Relaxed structures: amorphous SiO2/HfO2 with an oxide layer of 50% Bi and 50% Ce

Each slab has the added oxide between SiO2 below and HfO2 above. Learned potentials melted, quenched and relaxed it. DFT then relaxed only its middle, for up to 12 steps.

A slab (Bi4Ce4Hf24O110Si24), relaxed in r2SCAN:
166
Lattice="10.5 0 0 0 10.5 0 0 0 29" pbc="T T F"
O 1.223 1.496 5.098
O 0.797 4.043 5.091
O 8.543 4.627 5.067
O 10.306 6.548 5.089
O 5.775 4.204 5.328
O 3.434 2.932 5.382
O 0.224 9.252 5.427
Si 10.056 5 5.571
Si 1.808 2.898 5.707
Si 1.114 0.074 5.879
Si 7.151 4.893 5.891
O 6.842 6.506 5.923
O 2.092 7.518 5.919
O 2.669 10.062 5.933
Si 0.482 7.724 5.971
O 4.549 8.046 6.229
Si 4.738 3.371 6.285
Si 3.081 8.616 6.567
Si 5.918 7.465 6.86
O 5.706 2.26 7.055
O 0.391 0.531 7.247
O 10.038 4.964 7.202
O 1.788 3.089 7.344
O 7.397 4.171 7.338
O 6.677 8.809 7.342
O 8.363 1.619 7.432
O 4.088 4.281 7.481
O 0.072 7.45 7.546
Si 7.131 2.637 7.822
Si 9.507 0.617 8.055
O 2.691 8.867 8.132
Si 2.647 4.184 8.217
O 1.87 5.605 8.206
Si 0.286 5.98 8.227
O 5.611 6.534 8.152
O 8.942 9.605 8.16
Si 7.537 9.067 8.687
O 6.924 2.509 9.418
O 9.999 1.153 9.524
Si 6.537 6.418 9.49
O 7.56 7.709 9.555
O 6.758 10.13 9.587
O 2.77 3.617 9.715
O 7.574 5.228 9.694
O 10.128 6.123 9.7
Si 2.827 9.012 9.73
O 9.591 3.712 9.872
O 4.095 10.032 9.898
O 2.983 7.481 10.307
Si 9.029 5.132 10.421
Si 9.948 2.341 10.617
O 1.605 9.615 10.638
Si 5.519 10.15 10.644
O 5.49 6.41 10.698
Si 6.994 2.193 11.004
Si 2.278 3.628 11.256
O 5.91 1.023 11.38
O 0.897 2.7 11.37
O 8.566 1.992 11.484
O 2.086 5.223 11.661
Si 2.586 6.769 11.723
O 5.515 8.911 11.657
O 6.324 3.4 11.855
O 8.877 5.328 12.004
Si 5.389 7.338 12.012
O 3.519 3.076 12.153
Si 1.473 9.351 12.276
O 1.423 7.68 12.407
Bi 8.887 8.377 12.413
O 3.926 6.986 12.655
Si 5 3.286 12.852
O 6.681 7.133 12.925
O 0.054 9.799 12.926
O 2.754 9.967 13.007
O 5.172 4.752 13.511
O 7.763 9.712 13.505
O 5.232 2.122 13.941
Ce 7.603 5.309 13.992
O 8.896 7.189 14.196
O 1.282 1.709 14.523
Bi 3.054 0.543 14.804
O 8.303 1.939 15.06
Ce 10.214 0.6 15.169
Ce 7.105 8.569 15.191
Bi 4.232 5.603 15.354
O 6.386 6.464 15.36
Bi 0.299 6.146 15.609
O 9.071 4.888 15.714
Ce 6.471 1.803 15.779
O 1.947 4.829 15.942
O 1.669 9.834 15.867
O 5.617 10.044 15.868
O 5.417 4.006 16.049
O 8.915 9.6 15.992
O 10.494 0.552 17.634
O 7.211 3.08 17.642
O 7.137 8.412 17.617
O 3.673 0.47 17.713
O 0.184 3.275 17.728
O 3.868 5.712 17.694
O 0.103 5.818 17.705
O 3.653 8.44 17.66
O 7.139 0.48 17.761
O 3.647 3.197 17.824
O 0.162 8.482 17.795
O 7.171 5.587 17.891
Hf 1.959 4.31 18.009
Hf 8.907 4.38 18.001
Hf 1.932 9.594 17.955
Hf 5.343 9.64 18.008
Hf 5.467 4.318 18.128
Hf 8.917 9.601 18.075
Hf 0.151 1.809 19.245
Hf 3.689 7.035 19.25
Hf 3.634 1.759 19.281
Hf 7.202 1.758 19.32
Hf 7.144 7.01 19.282
Hf 0.175 7.081 19.324
O 5.459 2.848 19.529
O 1.887 2.863 19.538
O 8.902 2.916 19.482
O 1.952 8.134 19.491
O 5.422 8.144 19.457
O 8.87 8.129 19.517
O 1.859 0.342 19.634
O 1.934 5.603 19.63
O 5.397 0.328 19.703
O 8.911 0.364 19.727
O 9 5.589 19.701
O 5.397 5.623 19.765
O 0.157 1.488 21.392
O 3.663 1.484 21.387
O 7.168 1.484 21.387
O 0.166 6.74 21.401
O 3.673 6.739 21.392
O 7.167 6.737 21.396
O 0.164 4.213 21.59
O 3.667 4.211 21.578
O 7.166 4.209 21.587
O 0.162 9.459 21.593
O 3.663 9.459 21.586
O 7.167 9.456 21.588
Hf 1.913 0.076 21.875
Hf 5.415 0.073 21.869
Hf 8.913 0.076 21.876
Hf 1.917 5.329 21.876
Hf 5.417 5.328 21.875
Hf 8.914 5.329 21.882
Hf 0.163 2.741 22.976
Hf 3.665 2.741 22.968
Hf 7.164 2.736 22.973
Hf 0.164 7.992 22.986
Hf 3.666 7.99 22.979
Hf 7.165 7.989 22.983
O 1.913 1.449 23.343
O 5.416 1.445 23.338
O 8.91 1.446 23.349
O 1.918 3.889 23.398
O 5.412 3.887 23.399
O 8.912 3.888 23.406
O 1.923 6.698 23.351
O 5.416 6.695 23.352
O 8.914 6.697 23.358
O 1.914 9.141 23.406
O 5.414 9.138 23.402
O 8.912 9.14 23.41

A slab (Bi4Ce4Hf24O110Si24), relaxed in r2SCAN:
166
Lattice="10.5 0 0 0 10.5 0 0 0 30" pbc="T T F"
O 5.078 5.465 5.442
O 4.267 8.167 5.389
O 4.216 2.88 5.517
O 3.462 0.288 5.632
O 9.48 2.924 5.829
O 1.594 2.156 5.911
O 6.843 3.628 5.881
O 1.657 8.867 6.028
Si 5.261 3.991 6.142
Si 5.203 6.975 6.068
Si 3.259 9.254 6.139
Si 3.172 1.799 6.188
O 6.788 7.422 6.17
O 10.28 0.239 6.264
O 8.656 5.58 6.351
O 9.494 8.159 6.4
Si 0.085 1.847 6.46
Si 8.335 3.964 6.456
Si 8.275 7.118 6.832
Si 0.212 9.227 6.751
O 4.516 6.729 7.508
O 3.715 9.208 7.71
O 3.427 1.845 7.799
O 4.916 3.97 7.755
O 8.313 3.641 8.036
O 0.013 2.103 8.062
O 0.502 9.185 8.37
O 8.092 7.309 8.452
Si 3.869 7.798 8.507
Si 4.4 2.756 8.728
Si 9.313 2.744 8.93
O 2.362 7.375 8.935
O 6.882 9.829 8.959
O 5.733 1.923 9.123
O 8.343 1.428 9.284
Si 6.855 8.255 9.369
O 5.193 7.919 9.504
Si 1.418 8.562 9.544
Si 6.881 0.858 9.603
O 3.749 3.455 10.017
O 2.484 9.655 10.133
O 9.801 3.359 10.309
O 0.59 7.906 10.781
O 7.333 7.866 10.841
O 6.637 0.708 11.195
Bi 7.992 5.891 11.166
Bi 0.276 1.577 11.643
Si 3.405 3.192 11.593
O 1.852 2.876 11.701
Si 2.87 9.765 11.735
O 4.463 9.973 12.047
O 4.473 2.076 12.062
Si 5.456 0.804 12.307
Si 1.164 7.525 12.283
O 2.714 8.174 12.253
O 1.823 0.208 12.401
O 3.566 4.55 12.531
O 6.292 5.832 12.459
O 1.391 5.956 12.552
O 9.14 6.727 12.564
Ce 4.861 7.101 13.004
O 0.371 8.28 13.448
Si 2.392 5.143 13.559
O 10.371 2.042 13.68
Si 9.298 7.867 13.721
O 8.384 9.183 13.72
O 6.105 0.827 13.752
O 1.601 4.046 14.432
O 3.237 6.238 14.453
O 2.491 1.674 14.647
Si 1.083 2.446 14.695
O 5.444 8.03 14.694
Ce 8.166 0.498 14.994
O 9.169 7.009 15.071
O 5.216 2.974 15.505
Bi 4.281 1.11 15.63
O 10.114 10.391 15.84
O 0.552 2.516 16.234
Si 5.995 8.45 16.207
O 6.697 9.885 16.157
O 1.628 8.6 16.489
O 8.148 1.883 16.606
Si 8.687 7.004 16.611
O 7.06 7.288 16.617
O 1.532 5.722 16.77
Hf 2.907 7.085 16.806
Bi 6.135 4.211 16.855
Si 0.271 9.37 16.89
Ce 2.11 3.803 17.148
O 4.622 8.439 17.103
O 9.476 8.331 17.236
O 4.177 5.319 17.254
O 9.023 5.606 17.276
O 3.541 2.022 17.407
Ce 9.487 1.835 18.319
O 0.364 10.073 18.378
O 0.399 3.757 18.714
O 5.542 3.564 18.83
O 2.905 7.155 18.853
O 5.51 0.124 18.99
O 8.27 3.589 18.99
O 8.356 0.012 19.076
O 3.022 0.003 19.15
O 0.204 7.052 19.164
O 5.407 7.052 19.218
O 8.188 7.115 19.216
O 2.975 3.662 19.277
Hf 9.507 5.361 19.287
Hf 4.223 1.729 19.357
Hf 9.463 8.736 19.448
Hf 4.398 8.889 19.368
Hf 4.336 5.353 19.471
O 0.49 1.677 20.255
Hf 1.645 0.036 20.584
Hf 6.953 0.164 20.57
Hf 1.463 3.457 20.602
Hf 7 3.495 20.599
Hf 1.621 7.064 20.593
Hf 6.841 7.065 20.664
O 5.709 1.889 20.765
O 0.511 5.224 20.814
O 5.786 5.196 20.84
O 0.478 8.904 20.823
O 5.783 8.905 20.827
O 2.954 1.792 21.046
O 8.301 5.284 21.024
O 3.062 5.526 21.035
O 3.046 8.73 21.005
O 8.219 1.834 21.074
O 8.256 8.848 21.096
O 1.862 0.076 22.714
O 7.112 0.073 22.715
O 1.862 3.574 22.716
O 7.109 3.575 22.716
O 1.862 7.075 22.714
O 7.112 7.071 22.714
O 4.389 0.075 22.915
O 9.642 0.072 22.914
O 4.39 3.578 22.915
O 9.64 3.569 22.915
O 4.391 7.075 22.913
O 9.64 7.072 22.912
Hf 3.279 1.826 23.199
Hf 8.529 1.821 23.2
Hf 3.278 5.327 23.2
Hf 8.529 5.322 23.199
Hf 3.279 8.824 23.199
Hf 8.53 8.823 23.199
Hf 0.618 0.07 24.302
Hf 5.865 0.073 24.302
Hf 0.616 3.57 24.302
Hf 5.864 3.575 24.303
Hf 0.615 7.071 24.301
Hf 5.867 7.073 24.301
O 1.913 1.822 24.672
O 4.719 1.827 24.727
O 7.16 1.823 24.671
O 9.972 1.82 24.727
O 1.913 5.325 24.673
O 4.722 5.327 24.726
O 7.164 5.326 24.674
O 9.973 5.321 24.724
O 1.913 8.822 24.672
O 4.721 8.823 24.726
O 7.162 8.826 24.671
O 9.972 8.821 24.726

A slab (Bi4Ce4Hf24O110Si24), relaxed in r2SCAN:
166
Lattice="10.5 0 0 0 10.5 0 0 0 30" pbc="T T F"
O 6.141 0.869 5.457
O 5.346 5.989 5.635
O 4.824 8.987 5.577
O 8.602 1.873 5.743
O 6.362 3.542 5.683
O 3.577 0.885 6.077
Si 7.016 2.098 6.083
Si 4.957 0.007 6.185
O 0.947 1.643 6.217
O 10.083 3.88 6.206
Si 5.143 7.518 6.245
O 1.465 5.712 6.311
O 9.335 6.486 6.267
Si 9.977 2.309 6.552
Si 5.979 4.816 6.613
O 6.708 7.78 6.725
Si 10.425 5.354 6.763
Si 2.174 0.802 6.897
O 1.809 9.721 6.869
Si 7.979 6.825 7.143
O 3.753 7.246 7.108
O 7.331 5.355 7.332
Si 2.366 6.455 7.462
O 6.782 2.084 7.696
O 5.356 10.391 7.782
O 5.014 4.557 7.893
O 1.222 7.476 8.007
O 9.706 1.882 8.099
Si 1.21 9.049 8.217
O 10.347 5.186 8.378
O 2.41 1.189 8.493
O 8.545 7.534 8.463
O 10.334 9.829 8.492
Si 6.513 0.741 8.553
O 2.702 5.34 8.589
O 7.905 10.429 8.572
Si 9.359 0.531 8.933
Si 4.13 4.897 9.21
O 2.131 9.43 9.558
O 4.087 3.387 9.906
Si 2.355 0.511 9.955
O 6.048 1.318 9.965
Si 9.866 4.858 9.956
Si 8.323 7.471 10.026
O 6.797 7.006 10.144
O 8.592 3.905 10.388
O 4.588 5.865 10.409
O 9.202 0.81 10.499
O 9.368 6.357 10.64
O 1.126 1.177 10.727
Si 4.806 2.124 10.661
O 3.68 0.947 10.817
O 0.646 4.324 10.762
O 8.453 8.77 10.979
Si 5.818 6.43 11.286
Si 8.966 10.194 11.646
O 5.518 2.656 12.004
Bi 1.263 2.77 12.056
O 6.733 5.415 12.181
O 5.38 7.653 12.235
Ce 7.651 3.125 12.259
O 10.339 9.695 12.332
O 7.938 0.432 12.616
O 9.928 2.406 13.162
Ce 8.476 6.569 13.212
O 9.143 4.768 13.38
O 2.002 0.247 13.495
O 5.17 9.962 13.586
Si 5.527 8.395 13.679
Si 0.761 9.72 13.668
O 1.325 8.198 13.834
O 7.142 8.247 14.143
O 6.848 3.393 14.417
Bi 3.788 0.758 14.478
O 1.711 5.619 14.513
O 2.135 3.16 14.746
O 4.454 4.694 14.74
O 4.527 7.654 14.71
Bi 8.41 0.636 14.861
O 10.265 10.096 14.89
O 9.881 6.995 15.046
Si 1.048 7.077 14.982
O 7.056 5.897 15.15
Ce 10.321 3.582 15.191
Si 2.867 4.549 15.163
Si 6.063 4.562 15.256
O 9.586 1.958 16.144
O 3.583 9.966 16.123
Hf 7.713 7.627 16.24
O 1.925 7.463 16.281
O 8.104 9.619 16.389
Hf 3.828 8.027 16.506
O 2.706 4.724 16.76
O 5.9 4.356 16.87
O 9.757 4.727 16.855
O 5.95 8.013 16.937
O 8.599 7.832 18.045
Bi 5.899 10.088 18.019
Ce 9.611 10.024 18.155
O 4.199 6.497 18.355
O 3.915 8.98 18.441
O 0.842 1.093 18.54
O 1.005 9.05 18.452
O 7.823 0.728 18.587
O 4.132 1.106 18.573
Hf 2.459 5.291 18.628
O 0.752 6.44 18.627
Hf 5.761 5.011 18.726
Hf 9.689 5.081 18.773
O 7.674 5.687 18.809
Hf 2.491 10.394 18.996
O 1.064 3.99 19.264
O 3.914 4.086 19.422
O 6.272 3.298 19.628
O 9.211 3.335 19.681
O 6.193 8.748 19.715
Hf 7.84 7.471 19.973
Hf 7.757 1.988 20.121
Hf 0.548 2.279 20.102
Hf 4.447 2.292 20.115
Hf 4.258 7.729 20.092
Hf 0.757 7.804 20.121
O 9.461 8.831 20.136
O 5.872 6.338 20.528
O 2.581 6.422 20.504
O 2.52 9.026 20.508
O 9.536 1.014 20.638
O 2.489 1.347 20.559
O 9.557 6.297 20.577
O 5.98 1.014 20.65
O 0.759 2.261 22.238
O 4.252 2.264 22.236
O 7.76 2.261 22.235
O 0.758 7.511 22.233
O 4.253 7.513 22.233
O 7.76 7.511 22.23
O 0.763 4.983 22.429
O 4.26 4.987 22.428
O 7.762 4.985 22.422
O 0.762 10.235 22.427
O 4.26 10.238 22.427
O 7.762 10.236 22.428
Hf 2.51 0.856 22.72
Hf 6.012 0.853 22.719
Hf 9.512 0.853 22.72
Hf 2.51 6.104 22.719
Hf 6.013 6.103 22.714
Hf 9.513 6.102 22.715
Hf 0.762 3.518 23.822
Hf 4.261 3.521 23.819
Hf 7.763 3.519 23.815
Hf 0.761 8.766 23.817
Hf 4.26 8.77 23.817
Hf 7.762 8.765 23.816
O 2.51 2.228 24.192
O 6.01 2.229 24.187
O 9.512 2.226 24.191
O 2.513 4.67 24.249
O 6.014 4.669 24.242
O 9.51 4.668 24.244
O 2.508 7.477 24.188
O 6.011 7.477 24.182
O 9.51 7.474 24.185
O 2.512 9.919 24.247
O 6.011 9.917 24.245
O 9.512 9.916 24.247

A slab (Bi4Ce4Hf24O110Si24), relaxed in r2SCAN:
166
Lattice="10.5 0 0 0 10.5 0 0 0 30" pbc="T T F"
O 1.266 4.502 5.483
O 0.423 7.21 5.592
O 9.204 5.132 5.66
O 2.024 1.841 5.809
O 6.231 4.824 5.848
O 7.524 7.031 5.917
O 1.295 9.807 5.877
Si 0.225 5.643 6.048
O 9.134 9.117 6.031
O 6.347 9.361 5.998
O 3.734 3.728 6.192
Si 2.143 3.384 6.312
Si 7.704 5.474 6.255
Si 0.193 8.676 6.317
O 3.873 10.435 6.4
Si 2.305 0.413 6.542
Si 7.675 8.526 6.479
Si 4.957 4.532 6.877
Si 5.14 9.681 7.073
O 4.251 5.845 7.515
O 0.579 5.734 7.642
O 7.866 5.01 7.803
O 4.654 8.32 7.813
O 1.551 3.405 7.854
O 0.396 8.59 7.908
O 2.048 0.667 8.126
O 5.615 3.677 8.094
O 7.579 8.41 8.104
O 5.914 10.472 8.275
O 7.849 2.363 8.543
Si 7.139 3.821 8.623
Si 4.088 7.032 8.602
Si 1.022 4.642 8.766
O 2.556 7.418 8.953
Si 7.001 9.549 9.098
Si 1.189 8.236 9.256
O 8.233 0.016 9.481
Si 2.125 0.602 9.741
O 10.23 4.693 9.776
O 2.238 4.885 9.837
O 4.884 6.402 9.849
Si 7.739 1.483 9.916
O 1.695 9.551 10.1
O 3.609 1.057 10.22
O 7.124 4.277 10.17
O 0.172 7.371 10.151
O 6.206 1.469 10.432
O 1.085 1.572 10.535
O 6.46 8.943 10.491
Si 10.19 5.987 10.812
O 8.659 1.953 11.123
Si 4.838 1.299 11.279
O 8.677 6.148 11.332
Si 2.178 4.865 11.474
Si 7.493 5.044 11.518
Si 4.776 6.417 11.457
O 4.499 7.969 11.77
O 0.822 5.65 11.944
Si 5.747 9.028 11.963
Si 1.293 2.042 12.101
O 2.199 3.397 12.078
O 3.488 5.626 12.053
O 6.154 5.795 12.056
O 4.89 10.404 12.129
O 4.778 2.485 12.355
Si 8.826 2.531 12.606
O 8.106 4.008 12.611
O 10.422 2.533 12.813
O 2.131 0.937 12.9
O 6.605 8.769 13.263
O 0.353 9.196 13.389
Ce 2.353 9.263 13.488
O 8.143 1.719 13.784
O 4.25 7.743 14.222
Bi 4.151 2.216 14.371
O 5.859 0.974 14.897
Bi 7.762 5.825 14.924
Si 7.479 1.149 15.149
O 4.954 4.064 15.137
O 3.409 10.167 15.216
Ce 3.257 6.141 15.257
O 1.763 7.879 15.319
Bi 9.793 8.812 15.263
O 1.772 4.7 15.372
Ce 5.672 9.007 15.402
O 7.971 10.131 15.422
O 9.703 5.818 15.589
O 7.087 7.514 16.016
O 0.589 10.064 16.227
O 7.745 2.069 16.433
Hf 0.342 4.612 16.749
O 7.337 4.915 16.709
O 4.067 8.056 16.799
Hf 2.37 9.311 16.766
Hf 5.547 4.237 17.12
O 0.294 2.733 17.174
O 3.911 5.449 17.165
O 5.493 2.498 18.064
O 1.538 5.39 18.22
O 6.248 10.495 18.278
O 2.222 0.131 18.372
Hf 7.576 1.447 18.354
O 9.522 5.423 18.412
O 9.46 8.212 18.364
O 2.127 7.991 18.458
O 9.445 0.619 18.593
Ce 7.565 6.774 18.557
O 5.846 8.006 18.579
Hf 0.797 1.617 18.746
O 5.753 5.473 18.727
Hf 4.197 6.905 18.693
Hf 0.417 7.022 19.015
O 2.753 2.78 19.231
O 7.795 3.065 19.468
Bi 4.746 2.604 20.032
O 0.338 3.168 19.978
Hf 2.031 4.467 20.032
Hf 5.914 9.527 20.002
Hf 9.128 4.297 20.125
Hf 2.299 9.508 20.109
Hf 9.282 9.636 20.056
O 4.032 8.488 20.161
O 7.66 8.457 20.217
O 3.59 5.703 20.296
O 0.533 8.454 20.424
O 0.676 0.469 20.53
O 7.542 0.474 20.499
O 4.205 0.554 20.507
O 7.834 5.786 20.514
O 0.463 5.731 20.592
O 2.303 4.504 22.192
O 5.806 4.496 22.195
O 9.303 4.5 22.192
O 5.804 9.747 22.197
O 2.298 9.75 22.192
O 9.294 9.75 22.195
O 2.303 1.775 22.393
O 5.803 1.771 22.4
O 9.301 1.775 22.396
O 2.301 7.027 22.378
O 5.8 7.021 22.385
O 9.298 7.024 22.382
Hf 0.55 0.66 22.681
Hf 4.051 0.66 22.688
Hf 7.552 0.658 22.689
Hf 0.549 5.91 22.67
Hf 4.049 5.907 22.675
Hf 7.55 5.905 22.675
Hf 2.303 3.246 23.778
Hf 5.805 3.243 23.782
Hf 9.305 3.246 23.78
Hf 2.299 8.491 23.771
Hf 5.801 8.488 23.776
Hf 9.299 8.489 23.774
O 0.552 4.535 24.143
O 4.05 4.534 24.147
O 0.546 9.78 24.146
O 4.046 9.778 24.15
O 0.554 2.094 24.209
O 4.052 2.094 24.214
O 7.554 2.092 24.216
O 7.555 4.533 24.15
O 0.551 7.339 24.197
O 4.048 7.339 24.201
O 7.55 7.337 24.202
O 7.549 9.777 24.155

A slab (Bi4Ce4Hf24O110Si24), relaxed in r2SCAN:
166
Lattice="10.5 0 0 0 10.5 0 0 0 30" pbc="T T F"
O 4.432 2.27 5.379
O 1.666 3.479 5.496
O 6.175 0.134 5.664
O 9.395 3.806 5.723
O 7.003 2.709 5.796
O 8.606 9.774 6.048
Si 5.783 1.675 6.106
Si 3.135 2.977 6.112
O 7.207 5.324 6.339
O 6.801 7.912 6.321
Si 0.353 3.848 6.447
Si 7.929 3.869 6.449
O 0.163 8.031 6.37
Si 7.053 9.508 6.49
O 0.58 0.2 6.604
O 3.737 4.37 6.677
O 2.503 6.864 6.823
Si 10.016 9.482 6.787
O 2.725 1.775 7.117
O 0.433 5.36 7.064
Si 6.63 6.561 7.226
Si 0.928 6.899 7.277
Si 3.577 5.791 7.423
O 5.041 6.431 7.514
Si 1.262 1.297 7.607
O 0.365 2.667 7.594
O 5.627 1.62 7.74
O 8.175 3.65 8.036
O 6.676 9.743 8.063
O 9.646 9.429 8.355
O 7.392 6.573 8.67
Si 6.426 0.661 8.798
O 0.65 7.372 8.832
O 2.892 5.455 8.854
O 1.536 0.612 9.036
O 7.923 1.244 9.061
Si 8.347 2.786 9.434
Si 10.149 8.447 9.558
O 5.556 0.364 10.125
O 9.833 2.843 10.057
Si 7.555 7.28 10.119
O 9.148 7.441 10.338
Si 2.632 5.329 10.428
O 7.069 8.786 10.379
Si 1.351 0.141 10.563
O 7.409 3.242 10.7
O 1.357 4.351 10.653
O 0.153 9.533 10.658
O 2.597 6.87 11.029
O 3.84 4.488 11.107
O 6.746 6.335 11.137
Si 5.921 9.628 11.13
O 2.581 9.711 11.067
Si 0.499 3.054 11.165
O 1.207 1.561 11.345
O 4.747 8.497 11.333
Si 3.165 8.29 11.608
Si 7.162 3.233 12.319
O 5.55 3.024 12.515
O 6.396 10.222 12.537
O 0.001 3.435 12.638
Si 4.381 4.136 12.575
Si 6.555 6.012 12.7
O 7.51 4.725 12.957
O 5.042 5.534 13.114
O 3.01 8.222 13.218
O 8.033 2.315 13.293
O 3.178 3.605 13.533
O 6.953 7.235 13.656
O 0.759 9.35 14.002
Hf 9.648 2.983 14.326
Bi 5.596 9.245 14.255
Si 2.184 8.812 14.5
O 9.739 1.03 14.963
Si 2.586 3.363 15.009
Hf 9.544 9.541 14.991
O 1.165 2.592 15.135
O 9.792 4.825 15.203
O 3.193 9.906 15.171
O 7.556 9.082 15.313
O 9.628 7.487 15.402
O 1.967 7.576 15.547
Bi 7.627 6.766 15.748
O 2.537 4.73 15.894
O 5.564 0.237 16.001
O 3.579 2.521 16.011
O 5.529 7.695 16.239
Ce 0.54 6.071 16.307
Hf 3.73 0.603 16.804
Hf 0.29 1.392 16.836
O 9.297 2.791 16.768
O 10.056 9.852 16.833
Bi 3.839 7.123 17.292
O 1.886 0.094 17.385
Ce 6.532 9.473 17.564
Bi 7.452 2.824 17.678
Hf 3.205 3.799 17.798
O 7.873 7.801 17.784
O 4.698 5.234 17.997
O 1.53 2.688 18.136
O 7.616 0.744 18.161
O 1.899 5.406 18.198
O 0.258 7.361 18.325
O 4.421 9.924 18.331
O 4.47 2.153 18.354
Hf 0.508 9.357 18.623
O 10.413 0.907 18.814
O 8.15 5.481 18.926
O 4.904 7.504 19.165
O 8.258 2.664 19.588
O 2.151 8.98 19.75
Hf 8.113 7.539 19.756
O 6.869 9.248 19.877
O 9.387 9.228 19.87
O 3.417 4.047 19.955
Hf 0.933 2.212 20.075
Hf 4.851 5.62 20.148
Ce 1.109 5.999 20.05
Hf 8.207 0.494 20.163
Hf 4.711 2.43 20.317
O 10.498 4.004 20.267
O 6.082 3.981 20.382
Ce 4.112 9.118 20.376
Hf 8.333 4.448 20.504
O 6.294 1.237 20.849
O 2.863 1.513 20.794
O 9.612 6.509 20.866
O 6.588 6.561 20.883
O 3.134 6.655 20.875
O 9.878 1.362 21.02
O 1.151 5.215 22.513
O 4.65 5.218 22.511
O 8.159 5.216 22.513
O 1.152 10.465 22.512
O 4.653 10.469 22.512
O 8.159 10.465 22.513
O 1.151 2.493 22.708
O 4.648 2.496 22.705
O 8.149 2.494 22.71
O 1.148 7.743 22.712
O 4.648 7.745 22.709
O 8.145 7.742 22.711
Hf 2.899 1.382 22.996
Hf 6.398 1.384 22.997
Hf 9.9 1.38 22.996
Hf 2.897 6.633 22.997
Hf 6.396 6.632 22.999
Hf 9.897 6.63 22.999
Hf 1.151 3.967 24.097
Hf 4.649 3.968 24.096
Hf 8.152 3.967 24.097
Hf 1.149 9.218 24.098
Hf 4.649 9.218 24.097
Hf 8.149 9.217 24.098
O 2.898 0.013 24.468
O 6.401 0.012 24.467
O 9.901 0.011 24.47
O 2.901 2.821 24.522
O 6.397 2.822 24.521
O 9.9 2.821 24.52
O 2.899 5.263 24.47
O 6.4 5.261 24.468
O 9.901 5.261 24.472
O 2.899 8.072 24.523
O 6.394 8.071 24.525
O 9.896 8.07 24.522
